Relaxed structures from a DFT study of interstitial H near the interface of amorphous Al2O3 on β-Ga2O3(-201)

They can include metastable forms and reference structures, such as a clean host or a free molecule. Learned potentials proposed many of the starting structures, and made any amorphous part.

A periodic cell (Al48Ga60HO162, net moment 1 μB), relaxed in r2SCAN:
271
Lattice="10.5862 0 0 0.3246 10.5813 0 0 0 25.3893" pbc="T T T"
Al 0.472 9.933 0.018
Ga 5.965 8.704 0.108
Ga 3.66 6.686 0.208
Ga 9.888 2.246 0.323
H 5.406 4.451 0.294
Ga 7.833 0.134 0.395
Ga 1.691 4.24 0.423
O 6.185 4.229 0.835
O 3.405 4.834 0.827
O 5.431 6.968 0.783
O 7.596 9.087 1.039
O 0.964 2.687 1.089
O 0.396 5.509 1.054
O 8.395 6.148 1.14
O 4.766 9.983 1.091
O 9.589 0.474 1.168
O 6.668 1.494 1.244
O 3.869 1.947 1.25
O 8.664 3.364 1.29
O 2.594 7.7 1.278
O 10.487 8.499 1.296
O 1.846 10.431 1.302
Ga 6.435 5.956 2.051
Ga 2.041 1.575 2.222
Ga 1.026 7.187 2.247
Ga 8.695 8.025 2.172
Ga 3.206 9.276 2.171
Ga 4.178 3.751 2.256
Ga 5.043 0.79 2.419
Ga 9.335 4.954 2.443
Ga 7.322 2.785 2.553
Ga 10.83 10.098 2.624
O 4.917 5.308 3.112
O 2.673 3.177 3.235
O 9.879 6.704 3.245
O 7.12 7.372 3.166
O 3.307 0.387 3.293
O 5.498 2.57 3.299
O 7.593 4.603 3.28
O 2.066 6.01 3.4
O 4.287 8.179 3.397
O 1.485 8.826 3.402
O 0.627 1.052 3.486
O 10.457 3.901 3.516
O 9.26 9.418 3.452
O 6.457 10.265 3.494
O 8.37 1.698 3.614
Ga 3.76 6.504 3.981
Ga 5.971 8.549 4.032
Ga 1.569 4.383 4.092
Ga 7.797 0.046 4.193
Ga 10.036 2.237 4.192
Ga 9.726 6.897 5.129
Ga 3.168 0.535 5.162
Ga 5.362 2.657 5.207
Ga 7.529 4.781 5.175
Ga 1.358 8.966 5.253
O 4.885 0.961 5.694
O 7.077 3.078 5.705
O 9.241 5.204 5.686
O 0.833 7.28 5.725
O 3.053 9.436 5.74
O 4.196 3.857 5.924
O 1.447 4.499 5.944
O 6.382 5.975 5.919
O 3.641 6.617 5.871
O 8.584 8.075 5.945
O 5.844 8.726 5.905
O 7.67 0.264 6.013
O 2.033 1.727 5.967
O 9.858 2.4 6.015
O 10.769 10.182 5.98
Ga 4.832 5.393 6.943
Ga 0.487 1.142 7.012
Ga 8.088 2.039 7.022
Ga 2.655 3.263 6.98
Ga 10.26 4.159 6.998
Ga 1.871 6.248 6.97
Ga 7.034 7.497 6.96
Ga 4.078 8.366 6.952
Ga 9.217 9.597 7.009
Ga 6.237 10.493 6.986
O 9.301 0.787 8.016
O 6.524 1.463 7.998
O 0.901 2.912 8.005
O 8.706 3.586 8.011
O 3.084 5.029 7.984
O 0.321 5.675 8.005
O 5.264 7.132 7.974
O 2.51 7.789 7.961
O 7.444 9.238 8
O 4.697 9.904 7.982
O 1.53 0.069 8.225
O 3.708 2.2 8.202
O 5.876 4.328 8.197
O 8.067 6.431 8.207
O 10.259 8.53 8.225
Ga 3.225 0.518 8.773
Ga 5.385 2.66 8.797
Ga 7.554 4.774 8.81
Ga 9.755 6.86 8.805
Ga 1.369 8.967 8.788
Ga 5.164 7.262 9.845
Ga 9.189 0.919 9.874
Ga 0.782 3.054 9.864
Ga 2.971 5.16 9.858
Ga 7.34 9.371 9.863
O 0.301 1.365 10.419
O 2.486 3.477 10.412
O 4.666 5.593 10.434
O 6.855 7.69 10.429
O 9.033 9.814 10.426
O 5.854 0.003 10.611
O 3.114 0.651 10.632
O 8.029 2.125 10.634
O 10.205 4.251 10.631
O 3.997 8.451 10.614
O 1.247 9.101 10.644
O 5.286 2.785 10.659
O 7.46 4.904 10.677
O 1.817 6.351 10.66
O 9.655 7 10.669
Ga 1.348 0.289 11.636
Ga 6.474 1.539 11.646
Ga 4.636 9.992 11.623
Ga 3.526 2.42 11.669
Ga 8.659 3.668 11.658
Ga 5.691 4.54 11.713
Ga 0.252 5.774 11.684
Ga 7.883 6.64 11.718
Ga 2.45 7.88 11.661
Ga 10.079 8.745 11.675
O 10.703 10.294 12.642
O 4.73 1.182 12.716
O 1.983 1.816 12.651
O 6.925 3.308 12.739
O 4.124 3.965 12.675
O 6.318 6.075 12.716
O 8.522 8.182 12.676
O 2.875 9.619 12.669
O 7.512 0.461 12.841
O 9.706 2.594 12.838
O 9.113 5.423 12.777
O 0.682 7.543 12.786
O 5.674 8.923 12.835
O 1.292 4.691 12.855
O 3.456 6.856 12.949
Ga 9.212 0.913 13.348
Ga 0.817 3.012 13.391
Ga 7.359 9.364 13.412
Ga 2.961 5.161 13.456
Ga 5.153 7.282 13.467
Al 2.796 9.742 14.436
Al 4.671 1.221 14.517
Al 6.886 3.391 14.533
Al 9.141 5.501 14.598
Al 0.568 7.648 14.597
O 4.453 10.163 14.946
O 6.299 1.77 15.005
O 1.299 0.252 15.15
O 8.544 3.88 15.084
O 0.192 5.981 15.117
O 9.087 0.993 15.188
O 0.741 2.924 15.221
O 5.667 4.54 15.211
O 2.172 8.243 15.156
O 2.881 5.057 15.266
O 8.017 6.685 15.318
O 5.334 7.383 15.316
O 7.266 9.5 15.255
O 3.529 2.318 15.357
O 9.993 8.762 15.395
Al 6.436 6.08 15.92
Al 1.862 1.725 16.007
Al 7.313 0.679 16.109
Al 4.068 3.906 16.095
Al 9.647 2.736 16.21
Al 5.568 9.063 16.163
Al 10.505 10.361 16.168
Al 1.366 5.164 16.441
Al 8.467 8.301 16.417
Al 2.354 8.316 16.958
O 5.655 0.136 17.066
O 0.115 1.38 17.125
O 7.984 2.252 17.08
O 10.486 4.182 17.182
O 8.733 10.204 17.229
O 1.518 6.79 17.341
O 6.757 8.084 17.334
O 3.959 9.056 17.263
O 2.658 4.183 17.434
O 6.936 5.25 17.393
O 2.614 1.044 17.545
O 1.046 9.456 17.453
O 5.104 3.514 17.664
O 9.32 7.197 17.698
Al 4.103 0.151 17.915
Al 6.982 3.408 18.089
Al 1.087 0.428 18.278
Al 8.219 5.947 18.352
Al 3.825 4.121 18.721
Al 0.338 7.429 18.672
Al 7.809 0.552 18.803
Al 10.23 4.109 18.913
O 8.476 4.262 18.986
Al 6.642 8.279 19.104
O 6.637 1.921 19.176
O 10.73 5.75 19.544
O 2.124 7.91 19.625
O 4.379 0.45 19.667
O 4.194 5.564 19.663
O 7.493 6.81 19.713
O 4.942 8.344 19.716
O 7.559 9.641 19.697
O 1.186 0.173 19.949
O 9.162 0.688 19.877
O 0.48 2.878 19.855
O 10.316 8.583 19.916
O 3.506 2.945 20.002
Al 3.628 7.179 20.111
Al 5.225 2.068 20.279
Al 1.956 3.069 20.811
Al 1.25 9.103 20.841
Al 9.07 9.606 20.847
Al 4.428 9.718 20.793
Al 10.549 1.272 20.886
O 5.828 3.724 20.972
Al 5.052 5.303 21.34
Al 0.36 5.831 21.287
Al 8.008 6.495 21.38
O 1.693 4.662 21.666
O 9.276 5.245 21.82
O 4.106 6.863 21.803
O 2.931 9.436 21.768
O 1.601 1.823 21.948
O 8.659 8.032 21.913
O 10.62 10.236 21.91
O 5.413 1.481 21.982
O 0.933 7.33 21.994
O 6.432 6.242 22.076
O 5.559 9.325 22.086
O 9.535 2.203 22.22
O 8.163 10.547 22.305
Al 6.182 0.074 22.741
Al 5.651 3.139 22.758
O 4.331 4.422 22.794
Al 5.502 7.648 22.819
Al 8.945 3.738 22.857
Al 9.287 0.634 23.194
Al 2.677 4.761 23.164
O 7.257 3.684 23.448
Al 3.124 9.429 23.555
Al 1.76 1.72 23.668
Al 0.998 7.376 23.725
Al 8.639 8.287 23.66
O 6.93 7.97 23.992
O 3.089 0.551 24.101
O 2.087 3.406 24.147
O 2.213 6.131 24.217
O 9.884 7.038 24.221
O 4.285 8.178 24.185
O 1.548 8.956 24.257
O 0.264 1.021 24.352
O 5.348 2.444 24.425
O 9.779 4.137 24.396
O 9.432 9.714 24.393
O 6.232 10.519 24.507
O 8.297 1.623 24.626
Al 4.52 1.012 25.149
Al 6.97 2.855 25.108
Al 9.594 5.659 25.273

A periodic cell (Al48Ga60HO162, net moment 1 μB), relaxed in r2SCAN:
271
Lattice="10.5862 0 0 0.3246 10.5813 0 0 0 25.3893" pbc="T T T"
Al 0.463 9.927 0.02
H 3.871 4.12 0.053
Ga 3.856 6.762 0.098
Ga 6.021 8.743 0.145
Ga 1.534 4.304 0.252
Ga 7.851 0.172 0.43
Ga 9.883 2.249 0.372
O 3.391 4.562 0.783
O 5.537 7.058 0.9
O 0.991 2.714 1.051
O 0.35 5.538 1.105
O 7.642 9.111 1.063
O 4.782 9.964 1.104
O 9.612 0.473 1.183
O 6.203 4.024 1.192
O 8.37 6.147 1.192
O 6.659 1.447 1.28
O 3.89 1.887 1.277
O 2.677 7.641 1.271
O 10.51 8.493 1.306
O 1.864 10.422 1.299
O 8.823 3.394 1.425
Ga 6.481 5.893 2.054
Ga 2.08 1.611 2.202
Ga 1.072 7.178 2.216
Ga 8.705 8.026 2.21
Ga 3.231 9.253 2.16
Ga 4.356 3.685 2.273
Ga 5.078 0.759 2.43
Ga 7.291 2.9 2.495
Ga 9.4 4.954 2.488
Ga 10.87 10.102 2.625
O 4.924 5.309 3.133
O 2.767 3.161 3.247
O 7.162 7.357 3.22
O 3.324 0.363 3.301
O 9.913 6.721 3.268
O 5.523 2.506 3.379
O 7.673 4.638 3.375
O 2.094 5.998 3.396
O 4.301 8.19 3.444
O 1.516 8.818 3.4
O 0.643 1.08 3.469
O 9.291 9.448 3.467
O 6.474 10.246 3.525
O 8.339 1.758 3.608
O 10.527 3.922 3.583
Ga 3.78 6.506 3.968
Ga 6.003 8.526 4.039
Ga 1.656 4.352 4.089
Ga 7.815 0.092 4.167
Ga 10.025 2.254 4.158
Ga 9.759 6.888 5.135
Ga 3.194 0.521 5.151
Ga 5.397 2.63 5.249
Ga 7.571 4.772 5.224
Ga 1.391 8.951 5.246
O 4.897 0.942 5.733
O 9.276 5.211 5.738
O 0.863 7.273 5.736
O 7.096 3.08 5.766
O 3.071 9.434 5.764
O 1.5 4.49 5.949
O 3.667 6.604 5.873
O 5.869 8.708 5.919
O 7.697 0.257 6.006
O 2.069 1.714 5.974
O 9.884 2.386 6.005
O 4.234 3.839 5.953
O 6.412 5.962 5.955
O 8.616 8.058 5.96
O 10.803 10.166 5.981
Ga 0.515 1.132 6.993
Ga 8.121 2.023 7.025
Ga 2.686 3.251 6.985
Ga 10.299 4.144 6.995
Ga 4.857 5.384 6.957
Ga 1.906 6.235 6.965
Ga 7.061 7.488 6.971
Ga 4.104 8.353 6.951
Ga 9.243 9.588 6.995
Ga 6.263 10.474 6.988
O 9.327 0.774 8.012
O 6.553 1.444 8.01
O 0.927 2.901 8.002
O 8.744 3.57 8.024
O 3.113 5.023 7.994
O 0.358 5.661 8.014
O 5.282 7.122 7.984
O 2.535 7.778 7.966
O 7.468 9.229 8.001
O 4.724 9.885 7.998
O 1.549 0.064 8.225
O 3.733 2.189 8.213
O 5.902 4.317 8.216
O 8.092 6.421 8.221
O 10.28 8.522 8.222
Ga 3.247 0.505 8.768
Ga 5.412 2.644 8.799
Ga 7.585 4.759 8.81
Ga 9.785 6.849 8.799
Ga 1.39 8.96 8.779
Ga 5.171 7.258 9.849
Ga 9.197 0.915 9.868
Ga 0.789 3.05 9.86
Ga 2.98 5.157 9.862
Ga 7.348 9.368 9.862
O 0.308 1.363 10.412
O 2.492 3.473 10.407
O 4.672 5.59 10.437
O 6.862 7.688 10.426
O 9.041 9.812 10.419
O 3.121 0.644 10.627
O 8.036 2.119 10.629
O 10.213 4.247 10.627
O 4.003 8.447 10.614
O 1.255 9.096 10.636
O 6.184 10.58 10.608
O 5.294 2.778 10.659
O 7.47 4.898 10.675
O 1.824 6.347 10.658
O 9.666 6.996 10.663
Ga 1.353 0.284 11.63
Ga 6.48 1.534 11.647
Ga 4.64 9.99 11.624
Ga 3.531 2.416 11.663
Ga 8.665 3.663 11.658
Ga 5.697 4.535 11.711
Ga 0.257 5.772 11.684
Ga 7.888 6.636 11.713
Ga 2.453 7.878 11.661
Ga 10.084 8.74 11.667
O 1.985 1.814 12.641
O 10.705 10.292 12.631
O 4.73 1.176 12.712
O 6.927 3.302 12.734
O 4.126 3.961 12.669
O 6.321 6.073 12.708
O 8.525 8.18 12.667
O 2.874 9.615 12.666
O 7.516 0.453 12.835
O 9.71 2.588 12.831
O 1.296 4.686 12.848
O 9.115 5.42 12.771
O 0.683 7.541 12.782
O 5.679 8.918 12.83
O 3.459 6.852 12.944
Ga 9.215 0.908 13.346
Ga 0.819 3.009 13.389
Ga 7.363 9.358 13.414
Ga 2.963 5.157 13.455
Ga 5.155 7.278 13.464
Al 2.785 9.74 14.435
Al 4.66 1.218 14.515
Al 6.877 3.389 14.531
Al 9.129 5.502 14.595
Al 0.555 7.649 14.596
O 4.443 10.16 14.938
O 6.288 1.768 14.995
O 1.289 0.256 15.139
O 8.535 3.88 15.073
O 10.766 5.981 15.11
O 9.075 0.993 15.182
O 0.733 2.928 15.217
O 5.657 4.54 15.203
O 2.158 8.243 15.155
O 2.872 5.058 15.264
O 8.001 6.687 15.307
O 5.322 7.383 15.31
O 7.254 9.5 15.253
O 3.518 2.318 15.352
O 9.976 8.764 15.389
Al 6.423 6.081 15.917
Al 1.849 1.725 16.004
Al 7.297 0.682 16.108
Al 4.055 3.907 16.094
Al 9.631 2.738 16.206
Al 5.55 9.064 16.163
Al 10.489 10.362 16.167
Al 1.348 5.163 16.44
Al 8.447 8.304 16.42
Al 2.332 8.317 16.962
O 5.636 0.141 17.059
O 0.097 1.382 17.116
O 7.961 2.258 17.067
O 10.463 4.183 17.175
O 8.713 10.208 17.228
O 1.49 6.79 17.337
O 6.733 8.088 17.333
O 3.938 9.061 17.257
O 2.637 4.183 17.431
O 6.921 5.257 17.389
O 1.028 9.464 17.442
O 2.596 1.047 17.544
O 5.085 3.527 17.657
O 9.293 7.199 17.692
Al 4.085 0.155 17.917
Al 6.962 3.411 18.085
Al 1.066 0.434 18.275
Al 8.2 5.948 18.362
Al 3.805 4.126 18.719
Al 0.306 7.428 18.675
Al 7.773 0.548 18.807
Al 10.197 4.102 18.905
O 8.446 4.254 18.98
Al 6.608 8.273 19.108
O 6.607 1.925 19.169
O 10.664 5.752 19.539
O 2.081 7.902 19.617
O 4.359 0.451 19.668
O 4.164 5.569 19.667
O 7.463 6.807 19.719
O 4.902 8.337 19.709
O 7.523 9.641 19.695
O 0.445 2.856 19.825
O 1.143 0.165 19.941
O 9.116 0.695 19.89
O 10.276 8.592 19.905
O 3.488 2.937 19.988
Al 3.584 7.179 20.118
Al 5.207 2.078 20.289
Al 1.925 3.048 20.777
Al 1.206 9.099 20.839
Al 4.398 9.716 20.787
Al 10.51 1.273 20.889
Al 9.035 9.611 20.851
O 5.811 3.734 20.983
Al 5.013 5.31 21.345
Al 0.304 5.822 21.285
Al 7.966 6.503 21.395
O 1.645 4.649 21.589
O 9.222 5.244 21.842
O 4.05 6.87 21.816
O 2.895 9.436 21.755
O 1.55 1.808 21.918
O 8.619 8.047 21.909
O 10.584 10.242 21.913
O 5.385 1.495 21.997
O 0.873 7.335 21.98
O 6.384 6.261 22.081
O 5.551 9.331 22.055
O 9.487 2.222 22.243
O 8.135 10.552 22.327
Al 6.149 0.078 22.744
O 4.246 4.403 22.743
Al 5.589 3.155 22.775
Al 5.462 7.67 22.829
Al 8.884 3.745 22.914
Al 2.588 4.759 23.101
Al 9.26 0.654 23.213
O 7.181 3.708 23.514
Al 3.062 9.427 23.542
Al 1.729 1.695 23.639
Al 0.877 7.346 23.718
Al 8.588 8.339 23.653
O 6.894 8.005 23.993
O 3.043 0.534 24.098
O 2.103 3.356 24.089
O 1.79 5.903 24.194
O 9.767 7.074 24.241
O 4.296 8.291 24.17
O 0.239 1.013 24.348
O 1.502 8.909 24.251
O 9.761 4.173 24.426
O 9.404 9.747 24.406
O 5.22 2.48 24.451
O 6.215 10.555 24.506
O 8.267 1.696 24.695
Al 4.473 0.977 25.154
Al 6.808 2.89 25.174
Al 9.537 5.693 25.305

A periodic cell (Al48Ga60HO162, charge +1), relaxed in r2SCAN:
271
Lattice="10.5862 0 0 0.3246 10.5813 0 0 0 25.3893" pbc="T T T"
H 3.947 4.2 0.001
Al 0.46 9.944 0.033
Ga 3.67 6.833 0.087
Ga 5.989 8.71 0.13
Ga 7.832 0.153 0.424
Ga 9.866 2.241 0.361
Ga 1.594 4.234 0.38
O 3.469 4.717 0.687
O 5.426 6.938 0.73
O 0.423 5.54 1.047
O 7.611 9.084 1.038
O 0.988 2.664 1.07
O 4.762 9.943 1.107
O 9.594 0.468 1.187
O 6.181 4.021 1.197
O 8.385 6.128 1.165
O 6.647 1.436 1.284
O 3.886 1.911 1.272
O 2.613 7.673 1.292
O 10.489 8.49 1.313
O 1.852 10.424 1.319
O 8.787 3.39 1.393
Ga 6.417 5.881 2.005
Ga 2.072 1.587 2.237
Ga 8.683 8.018 2.192
Ga 3.207 9.27 2.194
Ga 4.373 3.682 2.266
Ga 1.028 7.189 2.257
Ga 5.075 0.752 2.433
Ga 7.279 2.879 2.511
Ga 9.34 4.945 2.5
Ga 10.839 10.102 2.64
O 4.895 5.316 3.111
O 7.094 7.346 3.127
O 2.739 3.211 3.172
O 3.318 0.376 3.309
O 9.885 6.704 3.26
O 5.509 2.498 3.384
O 7.646 4.62 3.376
O 2.075 6.002 3.385
O 4.289 8.174 3.414
O 1.494 8.821 3.411
O 0.629 1.073 3.483
O 10.512 3.911 3.543
O 9.258 9.431 3.457
O 6.466 10.228 3.516
O 8.337 1.74 3.6
Ga 3.759 6.501 3.981
Ga 5.985 8.513 4.037
Ga 1.631 4.36 4.089
Ga 7.799 0.081 4.179
Ga 10.013 2.253 4.17
Ga 9.75 6.877 5.147
Ga 3.191 0.512 5.175
Ga 7.559 4.76 5.234
Ga 5.39 2.622 5.264
Ga 1.379 8.949 5.265
O 4.9 0.928 5.725
O 9.273 5.192 5.718
O 0.859 7.26 5.72
O 3.072 9.415 5.745
O 7.094 3.063 5.758
O 4.221 3.837 5.939
O 1.488 4.483 5.939
O 6.399 5.958 5.941
O 3.657 6.596 5.869
O 8.599 8.053 5.943
O 5.86 8.695 5.908
O 7.688 0.25 6.01
O 2.059 1.715 5.962
O 9.876 2.385 6.007
O 10.787 10.165 5.976
Ga 0.505 1.13 7
Ga 8.113 2.017 7.038
Ga 2.677 3.248 6.989
Ga 10.287 4.138 7.004
Ga 4.849 5.377 6.959
Ga 1.894 6.229 6.971
Ga 7.05 7.48 6.973
Ga 4.096 8.347 6.958
Ga 9.232 9.582 7
Ga 6.258 10.468 6.998
O 9.321 0.77 8.013
O 6.543 1.44 8.009
O 0.921 2.898 8
O 8.732 3.569 8.021
O 3.104 5.018 7.989
O 0.345 5.659 8.004
O 5.274 7.115 7.98
O 2.521 7.777 7.955
O 7.46 9.219 7.999
O 4.713 9.881 7.988
O 1.549 0.053 8.21
O 3.731 2.179 8.2
O 5.898 4.308 8.203
O 8.089 6.411 8.207
O 10.277 8.511 8.21
Ga 3.241 0.501 8.774
Ga 5.404 2.64 8.806
Ga 7.575 4.755 8.817
Ga 9.775 6.844 8.805
Ga 1.382 8.957 8.784
Ga 9.196 0.91 9.875
Ga 0.788 3.045 9.866
Ga 2.979 5.152 9.866
Ga 5.17 7.253 9.854
Ga 7.347 9.362 9.868
O 0.311 1.354 10.405
O 2.495 3.465 10.4
O 4.675 5.582 10.429
O 6.864 7.679 10.42
O 9.043 9.803 10.412
O 3.12 0.641 10.627
O 8.034 2.118 10.625
O 10.21 4.245 10.623
O 4 8.445 10.608
O 1.253 9.093 10.636
O 6.182 10.577 10.604
O 5.292 2.775 10.659
O 7.468 4.895 10.676
O 1.821 6.345 10.652
O 9.663 6.992 10.663
Ga 1.352 0.282 11.635
Ga 6.479 1.531 11.648
Ga 4.639 9.987 11.624
Ga 3.53 2.414 11.669
Ga 8.664 3.66 11.659
Ga 5.695 4.533 11.715
Ga 0.256 5.768 11.685
Ga 7.887 6.633 11.719
Ga 2.452 7.875 11.661
Ga 10.082 8.738 11.671
O 1.983 1.812 12.642
O 10.703 10.29 12.632
O 4.731 1.175 12.712
O 6.928 3.3 12.734
O 4.124 3.96 12.669
O 6.319 6.071 12.709
O 8.524 8.178 12.666
O 2.875 9.614 12.665
O 7.518 0.451 12.833
O 9.711 2.585 12.83
O 1.297 4.683 12.847
O 9.115 5.416 12.773
O 0.684 7.538 12.78
O 5.678 8.916 12.827
O 3.459 6.849 12.941
Ga 9.215 0.907 13.35
Ga 0.819 3.008 13.392
Ga 7.362 9.357 13.413
Ga 2.963 5.156 13.458
Ga 5.153 7.278 13.465
Al 2.791 9.742 14.435
Al 4.667 1.219 14.516
Al 6.881 3.387 14.531
Al 9.136 5.498 14.599
Al 0.561 7.649 14.595
O 4.449 10.161 14.943
O 6.295 1.767 14.999
O 1.294 0.253 15.147
O 8.537 3.876 15.082
O 0.186 5.981 15.114
O 9.079 0.995 15.187
O 0.735 2.926 15.22
O 5.66 4.536 15.204
O 2.165 8.243 15.154
O 2.876 5.058 15.267
O 8.008 6.685 15.311
O 5.327 7.383 15.311
O 7.26 9.5 15.253
O 3.524 2.318 15.353
O 9.985 8.765 15.39
Al 6.426 6.077 15.911
Al 1.856 1.726 16.003
Al 7.306 0.678 16.107
Al 4.06 3.907 16.095
Al 9.638 2.736 16.211
Al 5.558 9.064 16.163
Al 10.493 10.362 16.17
Al 1.355 5.167 16.443
Al 8.455 8.306 16.415
Al 2.344 8.32 16.956
O 5.649 0.141 17.068
O 0.103 1.382 17.123
O 7.97 2.248 17.09
O 10.47 4.186 17.18
O 8.724 10.206 17.23
O 1.505 6.795 17.346
O 6.743 8.091 17.333
O 3.948 9.064 17.265
O 2.641 4.186 17.436
O 6.92 5.257 17.388
O 2.605 1.051 17.546
O 1.035 9.458 17.456
O 5.088 3.525 17.664
O 9.303 7.207 17.696
Al 4.096 0.162 17.915
Al 6.966 3.417 18.086
Al 1.078 0.435 18.274
Al 8.198 5.959 18.352
Al 3.809 4.131 18.72
Al 0.316 7.444 18.668
Al 7.783 0.57 18.798
Al 10.202 4.12 18.908
O 8.451 4.272 18.986
Al 6.624 8.29 19.101
O 6.613 1.942 19.188
O 10.687 5.765 19.544
O 2.1 7.925 19.632
O 4.364 0.467 19.672
O 4.178 5.573 19.671
O 7.472 6.821 19.715
O 4.922 8.352 19.721
O 7.533 9.656 19.7
O 1.154 0.198 19.949
O 9.123 0.704 19.893
O 0.444 2.889 19.858
O 10.294 8.599 19.919
O 3.491 2.961 20.013
Al 3.604 7.189 20.107
Al 5.21 2.085 20.297
Al 1.928 3.075 20.798
Al 1.224 9.131 20.828
Al 9.044 9.623 20.847
Al 4.402 9.73 20.783
Al 10.509 1.295 20.889
O 5.808 3.741 21.009
Al 5.033 5.323 21.344
Al 0.31 5.84 21.285
Al 7.985 6.509 21.38
O 1.658 4.678 21.641
O 9.234 5.251 21.842
O 4.075 6.878 21.808
O 2.9 9.459 21.759
O 8.64 8.045 21.916
O 10.595 10.257 21.919
O 5.393 1.508 22.012
O 1.565 1.847 21.953
O 0.902 7.322 22.008
O 6.407 6.267 22.078
O 5.523 9.349 22.088
O 9.487 2.224 22.247
O 8.138 10.549 22.332
Al 6.154 0.088 22.75
Al 5.615 3.168 22.785
O 4.302 4.462 22.82
Al 5.486 7.674 22.803
Al 8.896 3.754 22.904
Al 2.638 4.814 23.113
Al 9.262 0.652 23.208
O 7.202 3.721 23.53
Al 3.082 9.463 23.534
Al 1.725 1.745 23.669
Al 0.959 7.395 23.731
Al 8.617 8.319 23.658
O 6.903 8.005 23.987
O 3.048 0.57 24.111
O 2.073 3.449 24.126
O 2.213 6.161 24.226
O 9.853 7.062 24.243
O 4.247 8.206 24.166
O 1.528 8.966 24.268
O 0.235 1.042 24.364
O 9.787 4.166 24.412
O 9.416 9.739 24.409
O 5.237 2.495 24.462
O 6.193 10.542 24.511
O 8.252 1.677 24.692
Al 4.486 0.997 25.158
Al 6.833 2.894 25.181
Al 9.576 5.677 25.297
